Relaxed point defects in Ga2TiO5 (Cmcm)

Each is one defect in a periodic cell, named by the atoms that it adds and removes. Nearby atoms may have rearranged, and its site needn't be the most stable one. Unless it was free, the lattice is the bulk crystal's, which may come from another functional.

O in place of one Ti atom (Ga20O51Ti9, charge -2), loosely relaxed in r2SCAN:
80
Lattice="0 -9.8094 0 0 0 10 -9.0428 -4.9047 0" pbc="T T T"
Ga -3.616 -8.509 0.564
Ga -0.017 -8.369 0.563
O -9.024 -7.95 0.558
O -5.391 -7.907 0.617
Ga -5.437 -3.605 0.586
Ga -7.247 -8.458 0.693
O -1.843 -7.888 0.73
Ga -1.776 -3.506 0.695
O -3.655 -3.008 0.656
O -7.234 -12.85 0.758
O -7.212 -10.303 1.185
O -3.631 -10.29 1.176
O -5.443 -5.398 1.176
O -1.835 -5.355 1.19
O -0.182 -0.314 1.331
O -5.426 -12.345 2.498
Ti -7.215 -11.608 2.499
Ti -3.6 -11.624 2.496
O -7.002 -7.706 2.499
O -3.63 -7.431 2.491
O -0.021 -7.329 2.494
Ti -5.438 -6.733 2.497
Ti -1.85 -6.666 2.495
O -8.399 -5.439 2.5
O -1.975 -2.681 2.496
O -0.183 -0.319 3.667
O -7.214 -10.302 3.812
O -3.631 -10.291 3.817
O -5.438 -5.398 3.817
O -1.836 -5.356 3.802
O -7.238 -12.852 4.236
Ga -7.247 -8.455 4.31
O -1.842 -7.89 4.26
Ga -1.778 -3.506 4.299
O -3.656 -3.009 4.335
Ga -3.613 -8.51 4.431
Ga -0.019 -8.378 4.437
O -9.027 -7.954 4.441
O -5.385 -7.908 4.373
Ga -5.438 -3.605 4.408
Ga -0.001 -1.437 5.471
Ga -3.637 -11.181 5.588
Ga -7.242 -11.117 5.598
Ga -5.414 -6.272 5.599
Ga -1.813 -6.197 5.583
O -0.006 -6.789 5.727
O -5.466 -11.68 5.799
O -7.227 -6.727 5.785
O -3.586 -6.749 5.836
O -1.824 -1.842 5.761
O -0.025 -9.41 6.12
O -3.611 -9.363 6.191
O -7.214 -9.331 6.173
O -5.426 -4.452 6.186
O -1.825 -4.421 6.172
O -7.287 -12.314 7.497
Ti -0.01 -8.17 7.499
Ti -7.252 -8.029 7.499
Ti -3.607 -8.038 7.497
O -5.418 -7.362 7.496
O -1.759 -7.413 7.501
Ti -5.439 -3.141 7.497
Ti -1.799 -3.133 7.496
O -0.009 -2.49 7.487
O -3.636 -2.44 7.498
O -3.611 -9.362 8.803
O -7.218 -9.329 8.822
O -5.426 -4.451 8.808
O -1.821 -4.421 8.821
O -0.025 -9.404 8.88
O -5.465 -11.676 9.191
O -7.233 -6.719 9.196
O -3.59 -6.748 9.159
O -1.818 -1.842 9.234
O -0.003 -6.786 9.27
Ga -3.634 -11.18 9.404
Ga -7.24 -11.116 9.397
Ga -5.418 -6.272 9.394
Ga -1.814 -6.198 9.407
Ga 0.001 -1.426 9.54

O in place of one Ti atom (Ga20O51Ti9, charge -4), loosely relaxed in r2SCAN:
80
Lattice="0 -9.8094 0 0 0 10 -9.0428 -4.9047 0" pbc="T T T"
Ga -3.615 -8.496 0.59
O -5.403 -7.901 0.642
Ga -5.421 -3.585 0.593
O -0.008 -3.077 0.564
O -3.626 -2.994 0.633
O -7.19 -12.74 0.715
Ga -0.004 -8.488 0.678
Ga -7.265 -8.439 0.681
O -1.856 -7.836 0.718
Ga -1.781 -3.55 0.702
O -7.189 -10.263 1.226
O -3.631 -10.291 1.178
O -5.405 -5.384 1.179
O -1.861 -5.366 1.23
O -0.801 -10.199 1.302
O -8.273 -5.288 1.303
O -0.001 -7.328 2.432
O -5.394 -12.347 2.501
Ti -7.212 -11.606 2.502
Ti -3.559 -11.63 2.512
O -7.049 -7.652 2.515
O -3.643 -7.445 2.517
Ti -5.48 -6.728 2.509
Ti -1.832 -6.705 2.511
O -1.998 -2.755 2.527
O -7.2 -10.299 3.812
O -3.62 -10.296 3.835
O -5.426 -5.391 3.834
O -1.842 -5.395 3.816
O -0.003 -0.393 3.862
O -7.23 -12.814 4.256
Ga -7.25 -8.458 4.345
O -1.808 -7.91 4.267
Ga -3.6 -8.501 4.442
O -5.391 -7.929 4.358
Ga -5.442 -3.598 4.441
Ga -1.792 -3.554 4.355
O -3.656 -3.024 4.364
Ga -9.04 -13.45 4.499
O -9.041 -8.077 4.485
Ga 0.001 -1.409 5.35
Ga -3.614 -11.19 5.611
Ga -7.244 -11.144 5.589
Ga -5.432 -6.281 5.606
Ga -1.798 -6.243 5.594
O -9.039 -11.715 5.747
O -5.453 -11.691 5.793
O -7.23 -6.784 5.804
O -3.598 -6.786 5.791
O -1.811 -1.885 5.8
O -7.136 -9.375 6.185
O -3.599 -9.37 6.207
O -5.447 -4.464 6.208
O -1.9 -4.472 6.189
O -9.036 -14.324 6.323
O -9.038 -7.583 7.431
O -7.253 -12.272 7.521
Ti -7.26 -8.055 7.502
Ti -3.609 -8.021 7.51
O -1.789 -7.368 7.506
O -5.401 -7.336 7.497
Ti -5.437 -3.12 7.513
Ti -1.777 -3.144 7.508
O -3.647 -2.433 7.489
Ti -9.041 -13.026 7.567
O -3.599 -9.344 8.818
O -5.446 -4.444 8.821
O -9.04 -14.259 8.922
O -7.176 -9.346 8.851
O -1.863 -4.434 8.858
O -1.783 -1.836 9.113
O -5.423 -11.649 9.184
O -7.26 -6.767 9.154
O -3.614 -6.738 9.174
O -0.002 -6.745 9.282
Ga -3.586 -11.171 9.394
Ga -7.229 -11.126 9.442
Ga -5.452 -6.269 9.398
Ga -1.812 -6.218 9.444
Ga -0.007 -1.335 9.727

O in place of one Ti atom (Ga20O51Ti9, charge +1, atomic moments summing to 0.9 μB), loosely relaxed in r2SCAN:
80
Lattice="0 -9.8094 0 0 0 10 -9.0428 -4.9047 0" pbc="T T T"
Ga -9.038 -13.219 0.545
O -0.019 -2.985 0.54
Ga -3.608 -8.474 0.579
Ga -7.285 -8.445 0.608
Ga -5.435 -3.574 0.558
Ga -1.79 -3.547 0.611
O -3.633 -3.023 0.746
O -7.23 -12.841 0.776
O -5.427 -7.943 0.768
O -1.805 -7.933 0.763
O -7.258 -10.265 1.171
O -3.59 -10.273 1.188
O -5.446 -5.369 1.181
O -1.794 -5.364 1.17
O -0.024 -0.384 1.355
O -5.438 -12.254 2.504
Ti -3.675 -11.557 2.497
Ti -7.238 -11.541 2.498
O -7.111 -7.621 2.485
O -3.603 -7.356 2.491
O -0.001 -7.333 2.498
Ti -5.368 -6.653 2.498
Ti -1.807 -6.637 2.498
O -1.929 -2.717 2.515
O -0.005 -1.099 2.499
O -0.005 -0.386 3.645
O -7.248 -10.269 3.829
O -3.596 -10.275 3.816
O -5.451 -5.369 3.808
O -1.787 -5.365 3.826
O -7.237 -12.842 4.224
O -1.812 -7.935 4.229
O -3.614 -3.043 4.223
O -5.407 -7.925 4.254
Ga -7.252 -8.451 4.387
Ga -3.607 -8.479 4.439
Ga -5.434 -3.57 4.416
Ga -1.76 -3.549 4.392
Ga -0.002 -8.315 4.452
O -9.026 -7.895 4.456
Ga -3.632 -11.165 5.593
Ga -7.225 -11.132 5.597
Ga -5.399 -6.259 5.592
Ga -1.815 -6.223 5.597
O -5.435 -11.721 5.731
Ga -9.036 -6.373 5.667
O -7.187 -6.768 5.783
O -3.595 -6.806 5.764
O -0.002 -6.798 5.771
O -1.843 -1.873 5.769
O -0.002 -9.41 6.086
O -7.183 -9.35 6.192
O -3.632 -9.371 6.191
O -5.399 -4.461 6.173
O -1.832 -4.443 6.189
Ti -9.04 -13.051 7.498
O -7.263 -12.31 7.485
Ti -3.606 -8.078 7.506
Ti -7.185 -8.049 7.497
O -5.389 -7.354 7.507
O -1.776 -7.408 7.511
Ti -5.436 -3.176 7.49
Ti -1.858 -3.147 7.501
O -3.656 -2.451 7.489
O -0.001 -2.439 7.497
O -3.647 -9.366 8.821
O -7.206 -9.343 8.809
O -5.411 -4.465 8.805
O -1.855 -4.447 8.807
O -9.036 -14.314 8.912
O -9.037 -11.701 9.226
O -5.448 -11.711 9.236
O -7.199 -6.776 9.229
O -1.856 -1.862 9.206
O -3.608 -6.814 9.26
Ga -0.007 -1.467 9.325
Ga -3.644 -11.164 9.404
Ga -7.227 -11.122 9.4
Ga -5.411 -6.259 9.404
Ga -1.817 -6.23 9.401

O in place of one Ti atom (Ga20O51Ti9, charge -1, atomic moments summing to 0.9 μB), loosely relaxed in r2SCAN:
80
Lattice="0 -9.8094 0 0 0 10 -9.0428 -4.9047 0" pbc="T T T"
Ga -0.015 -8.352 0.52
O -9.034 -7.904 0.509
Ga -3.612 -8.503 0.572
Ga -5.438 -3.596 0.582
Ga -7.26 -8.436 0.699
O -5.397 -7.915 0.67
O -1.821 -7.917 0.746
Ga -1.775 -3.499 0.706
O -3.652 -3.007 0.665
O -7.246 -12.864 0.773
O -7.246 -10.287 1.185
O -3.621 -10.288 1.184
O -5.446 -5.388 1.186
O -1.799 -5.356 1.186
O -0.153 -0.351 1.385
O -5.43 -12.32 2.498
Ti -7.225 -11.593 2.499
Ti -3.595 -11.626 2.494
O -7.085 -7.62 2.498
O -3.616 -7.401 2.497
O -0.012 -7.344 2.497
Ti -5.442 -6.729 2.495
Ti -1.828 -6.661 2.498
O -8.429 -5.388 2.497
O -1.957 -2.684 2.497
O -0.152 -0.352 3.607
O -7.247 -10.287 3.812
O -3.622 -10.288 3.805
O -5.446 -5.388 3.805
O -1.801 -5.355 3.81
O -7.248 -12.865 4.224
O -1.821 -7.919 4.247
Ga -7.26 -8.435 4.299
O -5.396 -7.915 4.324
Ga -1.776 -3.498 4.291
O -3.652 -3.007 4.329
Ga -3.612 -8.503 4.417
Ga -5.439 -3.596 4.408
Ga -0.015 -8.353 4.478
O -9.034 -7.904 4.488
Ga -3.653 -11.179 5.567
Ga -7.241 -11.104 5.595
Ga -5.397 -6.27 5.575
Ga -1.814 -6.192 5.586
O -0.004 -6.792 5.747
Ga -9.041 -6.398 5.677
O -5.478 -11.691 5.782
O -3.58 -6.776 5.792
O -7.195 -6.73 5.818
O -1.85 -1.833 5.8
O -0.019 -9.421 6.114
O -3.627 -9.369 6.182
O -7.212 -9.327 6.173
O -5.417 -4.46 6.179
O -1.831 -4.421 6.175
O -7.292 -12.325 7.496
Ti -0.011 -8.152 7.499
Ti -3.597 -8.071 7.496
Ti -7.188 -8.047 7.499
O -5.383 -7.38 7.496
O -1.763 -7.414 7.5
Ti -5.451 -3.163 7.495
Ti -1.857 -3.146 7.498
O -3.665 -2.465 7.498
O -0.003 -2.463 7.498
O -3.628 -9.37 8.808
O -7.211 -9.327 8.824
O -5.419 -4.459 8.812
O -1.832 -4.421 8.821
O -0.017 -9.42 8.883
O -5.478 -11.692 9.212
O -3.582 -6.777 9.202
O -0.002 -6.791 9.249
O -7.195 -6.728 9.174
O -1.849 -1.833 9.195
Ga -9.04 -6.396 9.324
Ga -3.653 -11.18 9.421
Ga -7.241 -11.103 9.403
Ga -5.397 -6.269 9.414
Ga -1.814 -6.193 9.408

O in place of one Ti atom (Ga20O51Ti9, charge -3, atomic moments summing to 0.8 μB), loosely relaxed in r2SCAN:
80
Lattice="0 -9.8094 0 0 0 10 -9.0428 -4.9047 0" pbc="T T T"
O -0.003 -3.029 0.519
Ga -9.039 -13.306 0.629
Ga -3.617 -8.497 0.597
Ga -5.421 -3.591 0.596
O -7.194 -12.767 0.727
Ga -7.266 -8.426 0.702
O -5.397 -7.897 0.67
O -1.842 -7.866 0.725
Ga -1.779 -3.527 0.705
O -3.641 -2.992 0.666
O -7.207 -10.262 1.22
O -3.618 -10.286 1.2
O -5.421 -5.38 1.201
O -1.837 -5.362 1.219
O -0.7 -0.457 1.321
O -8.358 -5.326 1.366
O 0.001 -7.354 2.434
O -5.412 -12.341 2.515
Ti -7.208 -11.597 2.51
Ti -3.588 -11.63 2.521
O -7.05 -7.638 2.518
O -3.627 -7.438 2.515
Ti -5.454 -6.726 2.521
Ti -1.834 -6.694 2.511
O -1.997 -2.739 2.521
O -7.215 -10.293 3.815
O -3.609 -10.3 3.844
O -5.435 -5.396 3.844
O -1.831 -5.39 3.815
O -0.006 -0.355 3.813
O -7.23 -12.806 4.263
Ga -7.259 -8.455 4.326
O -1.812 -7.901 4.268
Ga -1.785 -3.553 4.33
Ga -3.597 -8.506 4.448
O -5.392 -7.927 4.363
Ga -5.445 -3.6 4.447
O -3.652 -3.022 4.366
Ga -9.041 -13.418 4.482
O -0.001 -3.133 4.459
Ga -0.002 -1.388 5.294
Ga -3.605 -11.199 5.617
Ga -7.245 -11.145 5.593
Ga -5.442 -6.295 5.617
Ga -1.799 -6.244 5.593
O 0.001 -6.818 5.749
O -5.454 -11.679 5.806
O -7.256 -6.785 5.803
O -3.592 -6.774 5.809
O -1.789 -1.881 5.806
O -7.202 -9.369 6.19
O -3.588 -9.373 6.211
O -5.458 -4.47 6.209
O -1.837 -4.469 6.189
O -9.04 -14.329 6.313
Ti -9.041 -13.044 7.547
O -7.264 -12.292 7.526
Ti -7.241 -8.058 7.497
Ti -3.605 -8.035 7.51
O -5.403 -7.365 7.473
O -1.777 -7.391 7.525
Ti -1.803 -3.154 7.495
Ti -5.44 -3.134 7.507
O -3.645 -2.466 7.465
O 0 -2.58 7.598
O -7.174 -9.336 8.85
O -3.622 -9.344 8.83
O -5.422 -4.441 8.83
O -1.866 -4.432 8.85
O -9.034 -14.296 8.958
O -1.85 -1.837 9.148
O -5.432 -11.655 9.185
O -7.198 -6.746 9.168
O -3.607 -6.748 9.184
O -9.04 -11.664 9.292
Ga -3.627 -11.161 9.423
Ga -7.225 -11.115 9.432
Ga -5.416 -6.257 9.425
Ga -1.812 -6.212 9.431
Ga -0.005 -1.47 9.396

Ga in place of one O atom (Ga21O49Ti10, charge +1), loosely relaxed in r2SCAN:
80
Lattice="0 -9.8094 0 0 0 10 -9.0428 -4.9047 0" pbc="T T T"
Ga -9.035 -13.386 0.591
Ga -7.231 -8.477 0.557
Ga -3.625 -8.471 0.566
Ga -5.426 -3.57 0.571
Ga -1.813 -3.533 0.586
O -9.041 -7.924 0.719
O -1.808 -7.921 0.742
O -3.621 -3.02 0.742
O -7.231 -12.828 0.758
O -5.432 -7.941 0.78
O -0.01 -0.475 1.114
O -7.219 -10.265 1.201
O -3.622 -10.27 1.151
O -5.454 -5.36 1.216
O -1.83 -5.346 1.216
Ti -3.621 -11.579 2.448
Ti -9.027 -6.687 2.44
O -9.037 -12.294 2.483
O -5.411 -12.288 2.52
Ti -7.216 -11.57 2.494
O -7.252 -7.409 2.507
O -3.629 -7.385 2.499
Ti -5.446 -6.691 2.503
Ti -1.826 -6.714 2.47
O -1.804 -2.509 2.483
O -8.941 -5.306 3.666
O -7.324 -10.291 3.832
O -3.647 -10.295 3.768
O -5.392 -5.391 3.828
O -1.748 -5.436 3.824
Ga -9.03 -13.339 4.242
O -7.224 -12.845 4.241
O -5.445 -7.957 4.24
O -1.821 -8.023 4.179
Ga -1.781 -3.636 4.278
O -3.563 -3.021 4.278
O -0.037 -2.929 4.291
Ga -7.264 -8.496 4.44
Ga -3.648 -8.49 4.352
Ga -5.413 -3.595 4.414
Ga -3.709 -11.229 5.513
Ga -8.885 -6.131 5.466
Ga -7.271 -11.213 5.6
Ga -5.385 -6.289 5.596
Ga -1.803 -6.19 5.622
O -5.463 -11.75 5.712
O -0.056 -6.969 5.738
O -3.565 -6.848 5.721
O -7.182 -6.846 5.758
O -1.85 -1.652 5.956
O -3.56 -9.398 6.12
O -1.764 -4.351 6.119
O -7.319 -9.408 6.19
O -5.405 -4.485 6.185
Ga -1.591 -9.611 6.537
O -7.245 -12.235 7.474
Ti -7.227 -8.078 7.494
O -5.391 -7.384 7.452
Ti -5.448 -3.175 7.5
Ti -1.797 -3.118 7.506
O -3.657 -2.471 7.503
Ti -3.548 -7.921 7.552
Ti -0.091 -7.881 7.617
O -9.019 -7.382 7.562
O -1.851 -6.92 7.626
O -8.991 -14.241 8.758
O -7.199 -9.381 8.816
O -3.573 -9.332 8.773
O -5.452 -4.468 8.821
O -1.838 -4.39 8.84
O -7.212 -6.817 9.237
O -1.815 -1.827 9.202
O -9.041 -11.673 9.29
O -5.424 -11.714 9.253
O -3.662 -6.788 9.3
Ga -7.207 -11.164 9.429
Ga -3.63 -11.151 9.376
Ga -9.022 -6.256 9.371
Ga -5.452 -6.244 9.459
Ga -1.843 -6.177 9.452

Ga in place of one O atom (Ga21O49Ti10, charge +3), loosely relaxed in r2SCAN:
80
Lattice="0 -9.8094 0 0 0 10 -9.0428 -4.9047 0" pbc="T T T"
Ga -8.996 -13.32 0.642
Ga -7.258 -8.41 0.562
Ga -3.622 -8.431 0.587
Ga -5.351 -3.499 0.558
O -3.483 -2.905 0.627
O -7.19 -12.756 0.734
O -5.436 -7.876 0.738
O -1.784 -7.889 0.675
Ga -1.78 -3.636 0.749
O -0.071 -2.892 0.679
O -7.25 -10.197 1.22
O -3.506 -10.23 1.158
O -1.812 -5.396 1.223
O -5.388 -5.298 1.215
O -0.042 -0.4 1.25
O -5.338 -12.233 2.413
O -9.012 -12.323 2.466
Ti -7.164 -11.555 2.468
Ti -3.575 -11.51 2.472
O -3.615 -7.404 2.451
O -7.268 -7.339 2.476
Ti -1.828 -6.758 2.481
Ti -5.412 -6.66 2.481
Ti -9.029 -6.627 2.528
O -1.777 -2.514 2.537
O -7.27 -10.308 3.822
O -3.644 -10.268 3.832
O -1.762 -5.476 3.816
O -5.35 -5.382 3.807
O -9.007 -5.353 3.97
Ga -8.999 -13.316 4.187
O -7.168 -12.866 4.166
O -5.404 -7.959 4.218
O -1.802 -7.994 4.188
Ga -1.802 -3.695 4.308
O -0.008 -3.055 4.254
O -3.563 -3.026 4.265
Ga -7.199 -8.524 4.413
Ga -3.601 -8.492 4.45
Ga -5.378 -3.6 4.426
Ga -3.665 -11.233 5.527
Ga -8.973 -6.475 5.528
Ga -5.4 -6.265 5.549
Ga -7.224 -11.219 5.564
Ga -1.78 -6.323 5.589
O -9.022 -11.964 5.721
O -5.427 -11.743 5.721
O -3.601 -6.874 5.741
O -7.181 -6.836 5.716
O -1.804 -1.758 5.87
O -1.77 -4.477 6.129
O -7.224 -9.422 6.177
O -5.417 -4.486 6.185
O -3.359 -9.421 6.283
Ga -1.571 -9.945 7.053
O -9.005 -7.472 7.374
O -7.203 -12.23 7.471
Ti -7.223 -8.113 7.484
O -5.44 -7.331 7.47
O -1.812 -7.195 7.545
Ti -5.401 -3.18 7.497
Ti -1.792 -3.224 7.474
O -3.606 -2.526 7.469
Ti -3.673 -7.885 7.569
Ti -8.996 -12.761 7.659
O -1.737 -1.394 8.712
O -7.21 -9.348 8.832
O -3.654 -9.271 8.795
O -5.425 -4.436 8.829
O -8.824 -14.159 8.862
O -1.771 -4.346 8.899
O -5.376 -11.672 9.238
O -9.016 -11.585 9.224
O -7.254 -6.784 9.237
O -3.647 -6.717 9.233
Ga -3.578 -11.108 9.367
Ga -1.824 -6.2 9.429
Ga -7.157 -11.113 9.468
Ga -9.01 -6.175 9.461
Ga -5.47 -6.203 9.472

Ga in place of one O atom (Ga21O49Ti10, charge +5), loosely relaxed in r2SCAN:
80
Lattice="0 -9.8094 0 0 0 10 -9.0428 -4.9047 0" pbc="T T T"
Ga -5.378 -3.59 0.445
Ga -7.374 -8.464 0.495
Ga -3.816 -8.51 0.52
Ga -1.903 -3.561 0.525
Ga -8.907 -13.306 0.557
O -5.57 -7.963 0.736
O -3.674 -2.978 0.786
O -0.103 -2.984 0.791
O -7.313 -10.311 1.048
O -7.12 -13.141 1.13
O -1.857 -5.406 1.07
O -3.501 -10.212 1.158
O -5.581 -5.411 1.176
O -8.834 -5.32 1.298
O -3.518 -7.412 2.183
O -0.219 -7.367 2.164
Ti -5.372 -6.866 2.398
Ti -3.666 -11.475 2.53
Ti -7.285 -11.447 2.462
O -7.263 -7.375 2.505
Ti -1.855 -6.497 2.525
Ga -7.284 -4.751 2.536
O -1.882 -2.479 2.545
Ti -0.122 -1.941 2.526
O -5.47 -12.002 2.628
O -5.697 -5.293 3.628
O -7.381 -13.057 3.841
O -7.392 -10.258 3.831
O -3.594 -10.206 3.84
O -8.879 -5.347 3.76
O -1.871 -5.28 3.832
O -5.36 -7.877 4.108
O -0.033 -2.98 4.246
O -1.853 -7.836 4.252
O -3.681 -2.965 4.275
Ga -7.225 -8.408 4.385
Ga -5.492 -3.413 4.39
Ga -3.601 -8.467 4.52
Ga -0.114 -8.453 4.492
Ga -1.88 -3.492 4.47
Ga -5.449 -6.152 5.455
Ga -3.704 -11.156 5.587
Ga -9.039 -6.259 5.584
Ga -1.844 -6.199 5.612
O -9.029 -11.723 5.702
O -5.594 -11.692 5.677
Ga -7.318 -10.98 5.688
O -7.193 -6.773 5.702
O -3.69 -6.754 5.737
O -1.846 -1.839 5.715
O -5.511 -4.395 6.086
O -3.711 -9.355 6.226
O -0.049 -9.366 6.204
O -7.19 -9.226 6.159
O -1.801 -4.405 6.202
Ti -1.839 -3.026 7.446
O -3.713 -2.385 7.44
O -0.027 -2.312 7.437
Ti -0.064 -8.067 7.492
Ti -3.674 -8.041 7.497
Ti -7.264 -7.908 7.472
O -1.83 -7.249 7.468
Ti -5.471 -3.158 7.453
O -7.319 -12.211 7.552
O -5.424 -7.298 7.63
O -7.403 -9.282 8.726
O -5.372 -4.496 8.748
O -3.688 -9.368 8.798
O -1.853 -4.361 8.758
O -0.174 -9.311 8.911
Ga -7.286 -11.042 9.219
O -7.315 -6.77 9.247
Ga -1.828 -6.119 9.213
O -1.855 -1.882 9.232
O -5.525 -11.745 9.281
Ga -3.672 -11.16 9.402
O -3.539 -6.91 9.395
O -0.06 -6.864 9.356
Ga -5.461 -6.286 9.37
Ga -0.06 -1.315 9.429

Ga in place of one O atom (Ga21O49Ti10, charge -1), loosely relaxed in r2SCAN:
80
Lattice="0 -9.8094 0 0 0 10 -9.0428 -4.9047 0" pbc="T T T"
Ga -0.001 -8.466 0.435
Ga -7.27 -8.507 0.515
Ga -1.775 -3.606 0.509
Ga -3.658 -8.459 0.608
Ga -5.385 -3.553 0.607
O -7.215 -12.857 0.782
O -1.83 -7.952 0.779
O -5.49 -7.939 0.754
O -0.004 -3.06 0.763
O -3.549 -3.033 0.752
O -7.157 -10.272 1.144
O -1.887 -5.369 1.143
O -0.002 -0.469 1.116
O -3.555 -10.256 1.247
O -5.479 -5.35 1.243
Ti 0 -1.798 2.423
O -5.359 -12.283 2.474
Ti -7.208 -11.61 2.471
Ti -3.589 -11.582 2.524
O -7.243 -7.402 2.531
O -3.681 -7.375 2.475
O -0.001 -7.294 2.484
Ti -5.452 -6.675 2.52
Ti -1.836 -6.701 2.473
O -1.8 -2.497 2.543
O -0.003 -0.498 3.718
O -7.237 -10.301 3.806
O -3.693 -10.289 3.841
O -5.359 -5.385 3.841
O -1.813 -5.395 3.81
O -7.216 -12.96 4.01
O -1.827 -8.057 4.012
Ga -9.041 -13.422 4.238
O -9.038 -7.895 4.248
O -5.443 -7.933 4.315
O -3.598 -3.032 4.321
Ga -7.256 -8.493 4.378
Ga -1.78 -3.584 4.379
Ga -3.621 -8.492 4.456
Ga -5.422 -3.588 4.455
Ga -7.396 -11.293 5.524
Ga -1.644 -6.407 5.518
Ga 0 -1.259 5.537
Ga -3.694 -11.178 5.596
Ga -5.353 -6.276 5.598
O -5.522 -11.763 5.748
O -3.524 -6.858 5.751
O -7.229 -6.699 5.779
O -1.817 -1.797 5.775
O -9.039 -14.145 6.003
O -3.634 -9.391 6.205
O -7.386 -9.239 6.185
O -5.406 -4.487 6.205
O -1.594 -4.332 6.186
Ti -9.042 -12.693 7.278
Ga -0.003 -5.207 7.322
Ti -3.596 -8.077 7.54
Ti -7.198 -7.861 7.453
O -5.412 -7.289 7.471
O -9.042 -7.227 7.495
Ti -5.45 -3.174 7.537
Ti -1.85 -2.959 7.454
O -3.635 -2.4 7.468
O -7.147 -12.402 7.813
O -1.898 -7.504 7.814
O -7.411 -9.37 8.71
O -0.001 -9.289 8.711
O -1.644 -4.468 8.706
O -3.751 -9.379 8.873
O -5.306 -4.472 8.873
O -7.239 -6.788 9.235
O -1.804 -1.88 9.224
O -5.357 -11.707 9.334
O -3.686 -6.801 9.329
Ga 0 -1.22 9.299
O 0 -6.756 9.386
Ga -7.188 -11.226 9.455
Ga -3.598 -11.134 9.496
Ga -1.855 -6.326 9.454
Ga -5.445 -6.23 9.488

Ga in place of one O atom (Ga21O49Ti10, charge -3), loosely relaxed in r2SCAN:
80
Lattice="0 -9.8094 0 0 0 10 -9.0428 -4.9047 0" pbc="T T T"
Ga -7.279 -8.548 0.505
Ga 0.001 -8.428 0.478
Ga -1.763 -3.645 0.504
Ga -3.673 -8.477 0.604
Ga -5.371 -3.569 0.603
O -7.223 -12.864 0.754
O -5.524 -7.952 0.76
O -1.819 -7.963 0.754
O -3.52 -3.048 0.756
O 0 -3.228 0.963
O -9.042 -5.402 1.089
O -7.126 -10.302 1.175
O -3.534 -10.272 1.216
O -5.51 -5.364 1.216
O -1.917 -5.399 1.173
O -5.367 -12.273 2.389
O -3.676 -7.367 2.386
Ti 0 -1.816 2.431
Ti -7.198 -11.622 2.492
Ti -3.609 -11.574 2.517
O 0 -7.311 2.462
Ti -5.434 -6.666 2.516
Ti -1.848 -6.72 2.491
O -7.223 -7.35 2.595
O -1.82 -2.45 2.591
O -0.003 -0.479 3.711
O -7.234 -10.307 3.798
O -1.812 -5.407 3.798
O -3.737 -10.304 3.854
O -5.31 -5.398 3.853
O -7.198 -13.013 3.957
O -1.845 -8.115 3.951
O 0 -3.06 4.243
Ga 0 -8.458 4.266
O -5.375 -7.937 4.259
O -3.666 -3.036 4.256
Ga -7.209 -8.467 4.362
Ga -1.832 -3.568 4.36
Ga -3.593 -8.522 4.501
Ga -5.449 -3.617 4.499
Ga -9.042 -6.106 5.505
Ga -7.375 -11.158 5.62
Ga -3.685 -11.218 5.63
Ga -5.355 -6.312 5.63
Ga -1.663 -6.262 5.619
O -7.225 -6.744 5.679
O -1.818 -1.842 5.676
O -5.515 -11.796 5.761
O -3.525 -6.892 5.756
O -9.04 -14.096 6.005
O -7.036 -9.26 6.118
O -1.99 -4.361 6.118
O -3.611 -9.418 6.228
O -5.423 -4.512 6.227
Ti 0.001 -7.678 7.253
Ti -7.386 -7.922 7.4
Ti -1.659 -3.013 7.4
O -0.001 -1.976 7.364
O -5.436 -7.277 7.517
Ga -0.005 -5.057 7.53
O -3.601 -2.381 7.519
Ti -3.636 -8.071 7.553
Ti -5.408 -3.167 7.553
O -7.122 -12.372 7.81
O -1.926 -7.452 7.807
O -0.007 -9.167 8.726
O -7.209 -9.414 8.775
O -1.824 -4.515 8.771
O -3.704 -9.412 8.865
O -5.344 -4.506 8.867
Ga 0.001 -1.092 9.223
O -7.343 -6.844 9.252
O -1.699 -1.942 9.252
O -5.323 -11.75 9.361
Ga -3.536 -11.196 9.426
O -3.722 -6.849 9.366
O 0 -6.646 9.362
Ga -5.508 -6.291 9.426
Ga -7.145 -11.238 9.466
Ga -1.9 -6.338 9.467
